Relaxed structures from a DFT study of these cases:
- HfCl4 adsorbed on a full inhibitor layer of HCOOH (bound by HCOOH + OH* → CHO2* + H2O; 4.1 per nm²) on amorphous SiO2 with 4.1 OH per nm²
- the reaction [CHO2]* + HfCl4 → Cl* + [CHO2]HfCl3 at a full inhibitor layer of HCOOH (bound by HCOOH + OH* → CHO2* + H2O; 4.1 per nm²) on amorphous SiO2 with 4.1 OH per nm²
- HfCl4 adsorbed on a full inhibitor layer of HCOOH (bound by HCOOH + OH* → CHO2* + H2O; 4.1 per nm²), less one molecule per cell, on amorphous SiO2 with 4.1 OH per nm²
- the reaction O-H* + HfCl4 → O-HfCl3* + HCl at a full inhibitor layer of HCOOH (bound by HCOOH + OH* → CHO2* + H2O; 4.1 per nm²), less one molecule per cell, on amorphous SiO2 with 4.1 OH per nm²
- the reaction [CHO2]* + HfCl4 → Cl* + [CHO2]HfCl3 at a full inhibitor layer of HCOOH (bound by HCOOH + OH* → CHO2* + H2O; 4.1 per nm²), less one molecule per cell, on amorphous SiO2 with 4.1 OH per nm²

They can include metastable forms and reference structures, such as a clean host or a free molecule. Learned potentials proposed many of the starting structures, and made any amorphous part.

A slab (C5ClH11O64Si29), relaxed in r2SCAN+rVV10 with the first 34 atoms held:
110
Lattice="12.0481 0 0 -0.1842 12.0409 0 0 0 27.5" pbc="T T F"
H 6.495 8.504 6
H 1.397 2.37 6.221
H 5.891 4.253 6.189
H 11.44 11.547 6.235
O 0.269 11.591 6.618
O 0.771 2.226 6.933
O 8.161 3.645 7.092
H 10.633 4.226 7.212
Si 6.606 3.958 7.436
Si 6.571 8.685 7.449
Si 0.771 0.764 7.654
O 7.192 10.182 7.743
H 2.94 4.14 7.884
Si 9.444 3.98 8.027
O 5.941 2.668 8.148
O 7.549 7.546 8.092
O 5.076 8.57 8.086
O 2.237 0.405 8.21
O 6.488 5.182 8.481
O 9.145 0.083 8.704
O 11.695 0.874 8.784
O 9.067 5.368 8.81
O 3.884 10.753 8.875
O 9.703 2.679 8.951
Si 7.654 6.183 8.968
Si 7.948 10.878 9
Si 3.326 0.06 9.347
Si 10.2 1.178 9.301
Si 4.285 9.267 9.312
O 8.806 9.659 9.647
O 2.968 8.441 9.835
O 6.863 11.426 10.101
O 5.329 9.28 10.562
O 2.308 11.819 10.685
Si 3.007 4.299 9.328
O 3.024 5.896 9.439
O 4.472 1.162 9.655
Si 5.353 2.517 9.658
O 4.372 3.744 9.987
O 1.793 3.615 10.158
O 7.324 6.432 10.529
Si 2.862 7.017 10.558
O 6.526 2.631 10.781
O 10.312 1.095 10.907
O 1.41 6.794 11.244
Si 9.194 9.478 11.22
O 11.715 3.266 11.534
O 10.667 10.019 11.521
O 4.142 7.018 11.565
Si 1.284 3.315 11.671
O 9.007 7.962 11.733
Si 7.097 11.479 11.708
O 9.018 3.182 11.767
Si 10.432 2.372 11.909
Si 4.972 8.387 11.916
Si 7.579 2.455 11.992
Si 7.674 7.068 11.964
Si 1.992 0.288 12.137
O 7.891 0.872 12.093
O 8.178 10.368 12.092
O 1.954 1.927 12.208
O 0.297 11.827 12.311
O 6.411 7.945 12.51
O 1.641 4.59 12.643
Si 1.138 6.142 12.703
O 5.849 11.24 12.713
Si 11.401 10.642 12.82
O 3.975 9.221 12.871
O 8.01 5.935 13.071
O 11.644 6.227 13.235
O 2.748 11.58 13.225
O 10.686 1.866 13.415
O 0.208 9.392 13.385
O 7.055 2.847 13.48
O 1.894 7.187 13.705
Si 3.34 10.256 13.95
O 10.339 11.297 13.893
Si 5.882 11.307 14.35
Si 1.127 8.485 14.36
Si 10.21 0.75 14.465
Si 8.392 5.942 14.641
O 6.117 0.794 14.81
O 8.677 1.096 14.843
Si 7.27 1.913 14.799
Si 11.263 6.547 14.795
O 7.171 10.391 14.837
O 9.694 6.883 14.887
O 2.273 9.474 14.892
O 4.532 10.688 14.938
O 8.879 4.407 15.037
O 0.998 0.463 15.221
O 0.072 7.797 15.398
O 11.684 5.171 15.586
Cl 6.825 6.598 15.713
O 10.973 0.978 15.92
C 0.254 0.841 16.084
O 7.032 2.818 16.134
C 7.607 10.373 16.115
H 8.402 9.627 16.238
C 9.283 4.172 16.323
H 9.672 3.155 16.429
C 0.216 4.918 16.786
O 7.182 11.081 16.982
H 0.553 1.114 17.101
O 0.413 3.801 17.15
O 9.245 4.995 17.187
H 6.124 1.389 17.329
C 6.399 2.453 17.302
H 0.477 5.823 17.352
O 6.205 3.245 18.162

A slab (C5Cl4H12HfO65Si29), relaxed in r2SCAN+rVV10 with the first 34 atoms held:
116
Lattice="12.0481 0 0 -0.1842 12.0409 0 0 0 27.5" pbc="T T F"
H 6.495 8.504 6
H 1.397 2.37 6.221
H 5.891 4.253 6.189
H 11.44 11.547 6.235
O 0.269 11.591 6.618
O 0.771 2.226 6.933
O 8.161 3.645 7.092
H 10.633 4.226 7.212
Si 6.606 3.958 7.436
Si 6.571 8.685 7.449
Si 0.771 0.764 7.654
O 7.192 10.182 7.743
H 2.94 4.14 7.884
Si 9.444 3.98 8.027
O 5.941 2.668 8.148
O 7.549 7.546 8.092
O 5.076 8.57 8.086
O 2.237 0.405 8.21
O 6.488 5.182 8.481
O 9.145 0.083 8.704
O 11.695 0.874 8.784
O 9.067 5.368 8.81
O 3.884 10.753 8.875
O 9.703 2.679 8.951
Si 7.654 6.183 8.968
Si 7.948 10.878 9
Si 3.326 0.06 9.347
Si 10.2 1.178 9.301
Si 4.285 9.267 9.312
O 8.806 9.659 9.647
O 2.968 8.441 9.835
O 6.863 11.426 10.101
O 5.329 9.28 10.562
O 2.308 11.819 10.685
Si 3 4.29 9.33
O 2.983 5.886 9.457
O 4.476 1.166 9.664
Si 5.361 2.524 9.671
O 4.375 3.753 9.983
O 1.799 3.571 10.154
O 7.304 6.441 10.522
Si 2.853 7.018 10.57
O 6.516 2.664 10.829
O 10.317 1.081 10.906
Si 9.212 9.476 11.211
O 1.418 6.79 11.296
O 10.709 9.961 11.49
O 11.729 3.241 11.562
O 4.148 7.017 11.556
Si 1.3 3.283 11.673
O 9.001 7.965 11.714
Si 7.109 11.477 11.707
O 9.043 3.168 11.807
Si 10.45 2.337 11.929
Si 7.649 7.1 11.945
Si 4.959 8.392 11.911
Si 7.592 2.461 12.027
Si 2.009 0.265 12.147
O 7.885 0.878 12.072
O 8.222 10.395 12.087
O 1.958 1.898 12.226
O 0.33 11.763 12.316
O 6.411 8.006 12.496
O 1.69 4.55 12.638
Si 1.184 6.093 12.745
O 5.869 11.242 12.729
Si 11.465 10.542 12.793
O 3.961 9.216 12.873
O 7.936 6.008 13.093
O 2.769 11.573 13.242
O 11.693 6.112 13.309
O 0.274 9.284 13.333
O 10.725 1.78 13.415
O 7.153 2.798 13.57
O 1.944 7.121 13.755
O 10.427 11.17 13.892
Si 3.339 10.242 13.965
Si 10.29 0.623 14.444
Si 1.165 8.419 14.378
Si 5.901 11.276 14.366
O 8.727 0.866 14.749
Si 8.229 6.248 14.664
Si 7.401 1.786 14.812
Si 11.189 6.56 14.789
O 9.659 7.031 14.796
O 7.18 10.328 14.809
O 6.172 0.752 14.886
O 5.273 6.256 14.873
O 2.28 9.447 14.909
O 4.545 10.66 14.947
O 1.055 0.398 15.306
O 8.295 4.833 15.391
C 5.854 7.147 15.422
O 7.192 7.321 15.389
O 0.081 7.742 15.397
O 11.32 5.181 15.719
O 10.991 0.851 15.92
H 5.379 7.94 16.017
C 0.26 0.719 16.149
H 8.531 9.593 16.111
C 7.68 10.283 16.06
O 7.476 2.536 16.285
H 8.076 4.795 16.345
C 10.764 5.034 16.907
O 7.248 10.918 16.98
H 0.494 0.943 17.196
O 10.498 3.933 17.346
C 7.397 1.909 17.447
H 6.684 1.083 17.514
H 10.566 5.952 17.475
O 8.077 2.238 18.394
Cl 7.897 5.248 18.411
Hf 9.474 3.636 19.45
Cl 10.897 1.745 19.463
Cl 10.989 5.286 20.154
Cl 8.3 3.339 21.423

A slab (C5Cl4H12HfO65Si29), relaxed in r2SCAN+rVV10 with the first 34 atoms held:
116
Lattice="12.0481 0 0 -0.1842 12.0409 0 0 0 27.5" pbc="T T F"
H 6.495 8.504 6
H 1.397 2.37 6.221
H 5.891 4.253 6.189
H 11.44 11.547 6.235
O 0.269 11.591 6.618
O 0.771 2.226 6.933
O 8.161 3.645 7.092
H 10.633 4.226 7.212
Si 6.606 3.958 7.436
Si 6.571 8.685 7.449
Si 0.771 0.764 7.654
O 7.192 10.182 7.743
H 2.94 4.14 7.884
Si 9.444 3.98 8.027
O 5.941 2.668 8.148
O 7.549 7.546 8.092
O 5.076 8.57 8.086
O 2.237 0.405 8.21
O 6.488 5.182 8.481
O 9.145 0.083 8.704
O 11.695 0.874 8.784
O 9.067 5.368 8.81
O 3.884 10.753 8.875
O 9.703 2.679 8.951
Si 7.654 6.183 8.968
Si 7.948 10.878 9
Si 3.326 0.06 9.347
Si 10.2 1.178 9.301
Si 4.285 9.267 9.312
O 8.806 9.659 9.647
O 2.968 8.441 9.835
O 6.863 11.426 10.101
O 5.329 9.28 10.562
O 2.308 11.819 10.685
Si 3.004 4.303 9.33
O 3.011 5.899 9.454
O 4.474 1.164 9.66
Si 5.357 2.52 9.665
O 4.37 3.746 9.985
O 1.79 3.625 10.167
O 7.316 6.446 10.526
Si 2.852 7.022 10.573
O 6.522 2.65 10.805
O 10.324 1.089 10.906
Si 9.213 9.479 11.211
O 1.409 6.784 11.283
O 10.704 9.994 11.47
O 11.725 3.259 11.572
O 4.135 7.028 11.577
Si 1.298 3.314 11.681
O 9.008 7.969 11.726
Si 7.112 11.476 11.707
O 9.037 3.174 11.794
Si 10.445 2.351 11.92
Si 4.963 8.399 11.917
Si 7.591 2.451 12.005
Si 7.662 7.092 11.958
Si 2.012 0.295 12.137
O 7.909 0.872 12.061
O 8.212 10.383 12.088
O 1.972 1.929 12.207
O 0.312 11.841 12.298
O 6.404 7.973 12.514
O 1.653 4.575 12.672
Si 1.159 6.128 12.748
O 5.88 11.249 12.736
Si 11.465 10.599 12.761
O 3.97 9.242 12.866
O 7.976 5.984 13.084
O 2.766 11.601 13.234
O 11.672 6.153 13.33
O 0.331 9.366 13.257
O 10.709 1.812 13.422
O 7.116 2.785 13.528
O 1.913 7.171 13.741
O 10.393 11.197 13.851
Si 3.347 10.274 13.959
Si 1.164 8.499 14.345
Si 10.263 0.637 14.432
Si 5.914 11.263 14.376
Si 8.358 6.061 14.653
O 8.719 0.92 14.78
Si 7.357 1.805 14.8
Si 11.219 6.651 14.824
O 9.665 7.02 14.837
O 7.171 10.286 14.817
O 6.182 0.728 14.907
O 2.296 9.481 14.903
O 4.548 10.671 14.948
H 11.052 3.622 15.132
O 5.618 5.308 15.067
Cl 3.451 2.538 15.244
O 8.827 4.655 15.247
O 0.968 0.005 15.318
O 0.029 7.917 15.351
O 7.18 6.858 15.515
C 5.932 6.347 15.577
H 8.213 4.074 15.741
C 11.826 4.151 15.697
O 11.017 0.863 15.888
O 11.647 5.435 15.872
C 0.244 0.502 16.135
H 8.473 9.445 16.101
C 7.702 10.225 16.056
O 7.367 2.727 16.154
O 0.742 3.56 16.152
H 5.261 6.997 16.151
Cl 2.557 6.094 16.867
O 7.379 10.931 16.968
Hf 2.819 3.78 17.11
H 0.519 0.725 17.172
C 7.547 2.274 17.456
H 7.079 1.297 17.628
O 8.146 2.927 18.24
Cl 4.884 3.875 18.197
Cl 1.701 2.666 18.836

A slab (C5Cl4H12HfO65Si29), relaxed in r2SCAN+rVV10 with the first 34 atoms held:
116
Lattice="12.0481 0 0 -0.1842 12.0409 0 0 0 27.5" pbc="T T F"
H 6.495 8.504 6
H 1.397 2.37 6.221
H 5.891 4.253 6.189
H 11.44 11.547 6.235
O 0.269 11.591 6.618
O 0.771 2.226 6.933
O 8.161 3.645 7.092
H 10.633 4.226 7.212
Si 6.606 3.958 7.436
Si 6.571 8.685 7.449
Si 0.771 0.764 7.654
O 7.192 10.182 7.743
H 2.94 4.14 7.884
Si 9.444 3.98 8.027
O 5.941 2.668 8.148
O 7.549 7.546 8.092
O 5.076 8.57 8.086
O 2.237 0.405 8.21
O 6.488 5.182 8.481
O 9.145 0.083 8.704
O 11.695 0.874 8.784
O 9.067 5.368 8.81
O 3.884 10.753 8.875
O 9.703 2.679 8.951
Si 7.654 6.183 8.968
Si 7.948 10.878 9
Si 3.326 0.06 9.347
Si 10.2 1.178 9.301
Si 4.285 9.267 9.312
O 8.806 9.659 9.647
O 2.968 8.441 9.835
O 6.863 11.426 10.101
O 5.329 9.28 10.562
O 2.308 11.819 10.685
Si 3.004 4.295 9.328
O 3 5.891 9.447
O 4.475 1.166 9.663
Si 5.359 2.523 9.668
O 4.375 3.751 9.985
O 1.8 3.587 10.154
O 7.317 6.426 10.532
Si 2.86 7.017 10.565
O 6.521 2.663 10.812
O 10.311 1.078 10.907
Si 9.212 9.473 11.213
O 1.418 6.787 11.275
O 11.726 3.245 11.542
O 10.708 9.965 11.495
O 4.15 7.018 11.557
Si 1.296 3.293 11.67
O 9 7.961 11.721
Si 7.106 11.471 11.707
O 9.041 3.168 11.789
Si 10.448 2.345 11.917
Si 4.958 8.396 11.913
Si 7.587 2.468 12.016
Si 7.65 7.092 11.959
Si 2.005 0.272 12.144
O 7.86 0.88 12.091
O 8.228 10.399 12.088
O 1.955 1.907 12.221
O 0.322 11.78 12.32
O 6.412 8.01 12.491
O 1.666 4.56 12.642
Si 1.17 6.11 12.729
O 5.87 11.196 12.719
Si 11.448 10.565 12.801
O 3.95 9.221 12.865
O 7.922 6.02 13.138
O 2.761 11.581 13.244
O 11.675 6.154 13.275
O 10.729 1.806 13.411
O 0.256 9.314 13.359
O 7.144 2.849 13.544
O 1.931 7.139 13.734
O 10.391 11.205 13.88
Si 3.338 10.247 13.962
Si 10.265 0.658 14.436
Si 1.163 8.435 14.377
Si 5.891 11.294 14.353
Si 8.217 6.322 14.703
O 6.116 0.795 14.775
O 8.714 0.958 14.76
Si 7.346 1.818 14.783
Si 11.189 6.588 14.767
O 9.668 7.068 14.787
O 5.245 6.465 14.873
O 2.285 9.451 14.91
O 7.167 10.393 14.879
O 4.545 10.664 14.942
O 1.005 0.27 15.35
C 5.867 7.334 15.412
O 7.209 7.455 15.372
O 0.091 7.749 15.401
O 8.221 4.961 15.544
O 11.332 5.192 15.656
O 10.966 0.874 15.919
H 5.426 8.152 16
C 7.726 10.461 16.112
C 0.219 0.646 16.176
O 7.26 2.579 16.244
H 8.463 9.659 16.239
H 8.217 5.104 16.511
O 7.455 11.292 16.929
C 11.223 5.049 16.961
H 8.931 1.761 17.141
H 0.446 0.85 17.23
C 8.147 2.523 17.205
O 10.756 4.028 17.43
H 11.592 5.874 17.582
O 8.081 3.316 18.13
Cl 8.831 6.149 18.446
Cl 10.428 1.808 19.508
Hf 9.68 4.066 19.518
Cl 11.621 5.093 20.333
Cl 8.279 4.058 21.356

A slab (C5H12O65Si29), relaxed in r2SCAN+rVV10 with the first 34 atoms held:
111
Lattice="12.0481 0 0 -0.1842 12.0409 0 0 0 25" pbc="T T F"
H 6.495 8.504 6
H 1.397 2.37 6.221
H 5.891 4.253 6.189
H 11.44 11.547 6.235
O 0.269 11.591 6.618
O 0.771 2.226 6.933
O 8.161 3.645 7.092
H 10.633 4.226 7.212
Si 6.606 3.958 7.436
Si 6.571 8.685 7.449
Si 0.771 0.764 7.654
O 7.192 10.182 7.744
H 2.94 4.14 7.884
Si 9.444 3.98 8.027
O 5.941 2.668 8.148
O 7.549 7.546 8.092
O 5.076 8.57 8.086
O 2.237 0.405 8.21
O 6.488 5.182 8.481
O 9.145 0.083 8.704
O 11.695 0.874 8.784
O 9.067 5.368 8.81
O 3.884 10.753 8.875
O 9.703 2.679 8.951
Si 7.654 6.183 8.968
Si 7.948 10.878 9.001
Si 3.326 0.06 9.347
Si 10.2 1.178 9.301
Si 4.285 9.267 9.312
O 8.806 9.659 9.647
O 2.968 8.441 9.835
O 6.863 11.426 10.101
O 5.329 9.28 10.562
O 2.308 11.819 10.685
Si 3.004 4.293 9.327
O 3.007 5.891 9.437
O 4.474 1.163 9.658
Si 5.355 2.519 9.663
O 4.373 3.748 9.986
O 1.795 3.595 10.153
O 7.319 6.428 10.532
Si 2.856 7.013 10.555
O 6.518 2.64 10.805
O 10.315 1.086 10.907
Si 9.2 9.475 11.218
O 1.412 6.787 11.256
O 11.726 3.249 11.549
O 10.681 9.993 11.521
O 4.144 7.011 11.553
Si 1.296 3.299 11.67
O 8.998 7.963 11.722
Si 7.101 11.476 11.706
O 9.029 3.179 11.76
Si 10.438 2.359 11.912
Si 4.961 8.383 11.905
Si 7.591 2.457 12.001
Si 7.659 7.08 11.964
Si 2 0.277 12.144
O 7.886 0.872 12.095
O 8.194 10.379 12.09
O 1.96 1.911 12.21
O 0.316 11.789 12.32
O 6.401 7.973 12.504
O 1.67 4.572 12.634
Si 1.163 6.12 12.715
O 5.85 11.234 12.71
Si 11.423 10.598 12.823
O 3.961 9.207 12.867
O 7.961 6.002 13.125
O 2.761 11.572 13.233
O 11.676 6.18 13.263
O 10.67 1.842 13.417
O 0.217 9.343 13.394
O 7.132 2.828 13.522
O 1.929 7.165 13.709
Si 3.338 10.241 13.95
O 10.383 11.258 13.909
Si 5.89 11.278 14.345
Si 1.145 8.443 14.372
Si 10.25 0.712 14.475
Si 8.295 6.215 14.7
O 6.139 0.758 14.837
Si 7.324 1.839 14.797
Si 11.239 6.532 14.8
O 9.71 7.003 14.83
O 7.189 10.366 14.801
O 8.702 0.992 14.855
O 2.276 9.459 14.901
O 4.545 10.648 14.936
O 5.468 5.91 15.048
O 1.059 0.737 15.135
C 5.905 6.968 15.408
O 7.208 7.293 15.37
O 0.114 7.734 15.417
O 8.494 4.882 15.538
O 11.504 5.144 15.631
H 5.303 7.794 15.813
O 11.013 0.94 15.923
H 7.775 4.31 15.852
C 0.304 0.961 16.042
O 7.132 2.762 16.142
H 8.526 9.638 16.116
C 7.664 10.314 16.061
C 11.932 4.9 16.887
O 7.205 10.928 16.982
H 0.602 1.204 17.066
O 0.103 3.794 17.276
C 6.798 2.347 17.413
H 6.641 1.262 17.48
H 0.015 5.809 17.495
O 6.707 3.129 18.299

A slab (C5H12O65Si29), relaxed in r2SCAN+rVV10 with the first 34 atoms held:
111
Lattice="12.0481 0 0 -0.1842 12.0409 0 0 0 25" pbc="T T F"
H 6.495 8.504 6
H 1.397 2.37 6.221
H 5.891 4.253 6.189
H 11.44 11.547 6.235
O 0.269 11.591 6.618
O 0.771 2.226 6.933
O 8.161 3.645 7.092
H 10.633 4.226 7.212
Si 6.606 3.958 7.436
Si 6.571 8.685 7.449
Si 0.771 0.764 7.654
O 7.192 10.182 7.744
H 2.94 4.14 7.884
Si 9.444 3.98 8.027
O 5.941 2.668 8.148
O 7.549 7.546 8.092
O 5.076 8.57 8.086
O 2.237 0.405 8.21
O 6.488 5.182 8.481
O 9.145 0.083 8.704
O 11.695 0.874 8.784
O 9.067 5.368 8.81
O 3.884 10.753 8.875
O 9.703 2.679 8.951
Si 7.654 6.183 8.968
Si 7.948 10.878 9.001
Si 3.326 0.06 9.347
Si 10.2 1.178 9.301
Si 4.285 9.267 9.312
O 8.806 9.659 9.647
O 2.968 8.441 9.835
O 6.863 11.426 10.101
O 5.329 9.28 10.562
O 2.308 11.819 10.685
Si 2.998 4.3 9.332
O 2.986 5.895 9.464
O 4.473 1.165 9.661
Si 5.356 2.522 9.665
O 4.37 3.75 9.984
O 1.79 3.605 10.165
O 7.317 6.442 10.527
Si 2.847 7.024 10.58
O 6.525 2.652 10.801
O 10.329 1.087 10.906
Si 9.213 9.477 11.21
O 1.415 6.797 11.314
O 10.704 9.991 11.466
O 11.736 3.251 11.592
O 4.141 7.024 11.57
Si 1.308 3.309 11.687
O 9.009 7.967 11.721
Si 7.114 11.476 11.705
O 9.047 3.173 11.782
Si 10.45 2.343 11.929
Si 4.967 8.394 11.913
Si 7.6 2.456 11.996
Si 7.667 7.087 11.959
Si 2.013 0.292 12.14
O 7.904 0.874 12.063
O 8.215 10.384 12.088
O 1.985 1.926 12.219
O 0.318 11.827 12.298
O 6.408 7.972 12.511
O 1.684 4.573 12.666
O 5.878 11.242 12.729
Si 1.178 6.122 12.775
Si 11.461 10.592 12.76
O 3.972 9.229 12.871
O 7.983 5.988 13.092
O 2.778 11.599 13.228
O 0.32 9.355 13.265
O 10.693 1.801 13.43
O 11.705 6.132 13.377
O 7.132 2.804 13.518
O 1.938 7.169 13.77
O 10.398 11.196 13.853
Si 3.352 10.27 13.952
Si 10.251 0.633 14.448
Si 1.163 8.496 14.351
Si 5.908 11.279 14.366
Si 8.358 6.116 14.664
O 8.702 0.928 14.791
Si 7.349 1.818 14.789
H 11.568 3.794 14.767
O 9.688 7.037 14.822
O 7.182 10.334 14.828
O 6.149 0.758 14.867
Si 11.238 6.628 14.876
O 2.284 9.503 14.901
O 4.552 10.668 14.945
O 5.601 5.452 15.075
O 1.03 0.503 15.207
O 8.738 4.721 15.337
O 0.058 7.908 15.378
C 5.924 6.528 15.494
O 7.184 7.001 15.452
C 11.733 4.131 15.802
H 8.079 4.166 15.791
O 10.97 0.787 15.925
O 11.562 5.457 15.976
H 5.245 7.255 15.96
C 0.253 0.709 16.1
O 7.263 2.742 16.143
C 7.643 10.277 16.095
H 8.445 9.533 16.177
O -0.002 3.411 16.7
O 7.231 10.954 16.994
H 0.52 0.838 17.152
C 6.862 2.369 17.411
H 6.572 1.312 17.47
O 6.857 3.156 18.297

A slab (C5H12O65Si29), relaxed in r2SCAN+rVV10 with the first 34 atoms held:
111
Lattice="12.0481 0 0 -0.1842 12.0409 0 0 0 25" pbc="T T F"
H 6.495 8.504 6
H 1.397 2.37 6.221
H 5.891 4.253 6.189
H 11.44 11.547 6.235
O 0.269 11.591 6.618
O 0.771 2.226 6.933
O 8.161 3.645 7.092
H 10.633 4.226 7.212
Si 6.606 3.958 7.436
Si 6.571 8.685 7.449
Si 0.771 0.764 7.654
O 7.192 10.182 7.744
H 2.94 4.14 7.884
Si 9.444 3.98 8.027
O 5.941 2.668 8.148
O 7.549 7.546 8.092
O 5.076 8.57 8.086
O 2.237 0.405 8.21
O 6.488 5.182 8.481
O 9.145 0.083 8.704
O 11.695 0.874 8.784
O 9.067 5.368 8.81
O 3.884 10.753 8.875
O 9.703 2.679 8.951
Si 7.654 6.183 8.968
Si 7.948 10.878 9.001
Si 3.326 0.06 9.347
Si 10.2 1.178 9.301
Si 4.285 9.267 9.312
O 8.806 9.659 9.647
O 2.968 8.441 9.835
O 6.863 11.426 10.101
O 5.329 9.28 10.562
O 2.308 11.819 10.685
Si 3.005 4.296 9.333
O 2.97 5.89 9.474
O 4.472 1.17 9.665
Si 5.362 2.525 9.668
O 4.384 3.76 9.982
O 1.813 3.573 10.163
O 7.33 6.412 10.54
Si 2.835 7.025 10.586
O 6.533 2.66 10.807
O 10.323 1.075 10.899
Si 9.205 9.472 11.215
O 1.405 6.794 11.326
O 10.7 9.962 11.499
O 11.741 3.25 11.554
O 4.132 7.028 11.572
Si 1.309 3.295 11.68
O 8.999 7.961 11.725
Si 7.11 11.486 11.705
O 9.069 3.167 11.783
Si 10.471 2.334 11.915
Si 4.959 8.397 11.911
Si 7.615 2.471 12
Si 7.656 7.084 11.968
Si 2.006 0.272 12.142
O 7.895 0.884 12.081
O 8.211 10.392 12.087
O 1.96 1.904 12.234
O 0.326 11.772 12.312
O 6.408 7.997 12.481
O 1.691 4.557 12.655
O 5.861 11.268 12.717
Si 1.181 6.102 12.787
Si 11.464 10.549 12.795
O 3.985 9.235 12.885
O 7.93 6.044 13.177
O 2.774 11.592 13.236
O 0.307 9.308 13.317
O 10.776 1.72 13.368
O 11.715 6.103 13.409
O 7.18 2.856 13.528
O 1.959 7.141 13.773
O 10.414 11.163 13.9
Si 3.356 10.269 13.965
Si 10.292 0.631 14.429
Si 1.184 8.451 14.38
Si 5.901 11.349 14.352
Si 8.204 6.405 14.74
O 6.172 0.832 14.832
O 8.75 0.94 14.778
Si 7.412 1.854 14.787
O 9.688 7.057 14.85
O 7.195 10.441 14.815
Si 11.218 6.593 14.891
O 2.308 9.471 14.913
O 4.556 10.718 14.945
O 5.352 6.405 15.031
O 10.339 3.697 15.144
O 7.212 7.65 15.244
O 1.041 0.151 15.307
C 5.895 7.427 15.354
O 0.099 7.826 15.416
O 8.15 5.241 15.811
H 5.379 8.302 15.775
O 11.027 0.816 15.913
H 7.485 4.547 15.89
O 11.463 5.426 16.044
H 8.631 9.743 16.031
C 7.782 10.437 16.025
C 0.265 0.521 16.144
C 10.951 4.191 16.05
O 7.371 2.742 16.164
H 11.169 3.685 17
O 7.431 11.107 16.955
H 0.515 0.666 17.203
H 8.481 1.438 17.323
C 8.04 2.444 17.327
O 8.102 3.225 18.219

A slab (C5Cl4H12HfO65Si29), relaxed in r2SCAN+rVV10 with the first 34 atoms held:
116
Lattice="12.0481 0 0 -0.1842 12.0409 0 0 0 27.5" pbc="T T F"
H 6.495 8.504 6
H 1.397 2.37 6.221
H 5.891 4.253 6.189
H 11.44 11.547 6.235
O 0.269 11.591 6.618
O 0.771 2.226 6.933
O 8.161 3.645 7.092
H 10.633 4.226 7.212
Si 6.606 3.958 7.436
Si 6.571 8.685 7.449
Si 0.771 0.764 7.654
O 7.192 10.182 7.743
H 2.94 4.14 7.884
Si 9.444 3.98 8.027
O 5.941 2.668 8.148
O 7.549 7.546 8.092
O 5.076 8.57 8.086
O 2.237 0.405 8.21
O 6.488 5.182 8.481
O 9.145 0.083 8.704
O 11.695 0.874 8.784
O 9.067 5.368 8.81
O 3.884 10.753 8.875
O 9.703 2.679 8.951
Si 7.654 6.183 8.968
Si 7.948 10.878 9
Si 3.326 0.06 9.347
Si 10.2 1.178 9.301
Si 4.285 9.267 9.312
O 8.806 9.659 9.647
O 2.968 8.441 9.835
O 6.863 11.426 10.101
O 5.329 9.28 10.562
O 2.308 11.819 10.685
Si 3.011 4.303 9.327
O 2.997 5.897 9.461
O 4.472 1.169 9.665
Si 5.357 2.525 9.66
O 4.382 3.759 9.983
O 1.813 3.588 10.152
O 7.355 6.384 10.553
Si 2.835 7.024 10.576
O 6.541 2.672 10.775
O 10.329 1.083 10.902
Si 9.19 9.462 11.222
O 1.392 6.787 11.283
O 11.743 3.27 11.529
O 10.686 9.958 11.5
O 4.112 7.036 11.585
O 9.077 3.19 11.742
Si 1.31 3.309 11.667
O 8.99 7.954 11.747
Si 7.113 11.498 11.707
Si 10.475 2.359 11.898
Si 4.957 8.398 11.912
Si 7.624 2.495 11.959
Si 7.662 7.049 11.995
Si 1.988 0.282 12.131
O 7.897 0.906 12.057
O 8.2 10.392 12.093
O 1.953 1.916 12.22
O 0.302 11.796 12.287
O 6.405 7.974 12.458
O 1.687 4.571 12.644
Si 1.165 6.116 12.749
O 5.874 11.296 12.735
Si 11.446 10.573 12.784
O 4.015 9.258 12.899
O 7.917 6.025 13.232
O 2.741 11.594 13.228
O 11.693 6.128 13.346
O 0.291 9.348 13.334
O 10.769 1.798 13.379
O 7.178 2.917 13.47
O 1.942 7.162 13.728
O 10.387 11.212 13.866
Si 3.346 10.286 13.963
Si 10.266 0.672 14.4
Si 1.173 8.461 14.369
Si 5.866 11.44 14.365
O 8.717 0.991 14.71
Si 7.389 1.911 14.72
O 6.109 0.947 14.776
Si 8.162 6.437 14.802
Si 11.239 6.56 14.862
O 9.698 6.949 14.901
O 2.308 9.468 14.904
O 4.519 10.802 14.944
O 5.295 6.791 15.012
O 7.279 7.845 15.047
O 7.135 10.574 14.952
C 5.974 7.783 15.215
O 0.987 0.165 15.302
O 10.068 3.827 15.307
O 0.096 7.807 15.392
H 5.543 8.736 15.527
O 10.976 0.85 15.898
O 11.629 5.326 15.906
C 10.961 4.186 16.033
O 7.781 5.495 16.015
C 0.208 0.519 16.142
O 7.389 2.781 16.114
H 5.095 5.58 16.084
C 7.688 10.653 16.184
H 8.373 9.813 16.345
H 11.33 3.606 16.888
O 7.467 11.529 16.97
H 8.845 1.758 17.139
C 8.241 2.668 17.096
Cl 5.015 4.777 17.144
H 0.443 0.623 17.208
O 8.333 3.531 17.951
Hf 7.557 5.622 18.029
Cl 6.594 7.79 18.13
Cl 9.752 6.276 18.523
Cl 6.677 4.826 20.076
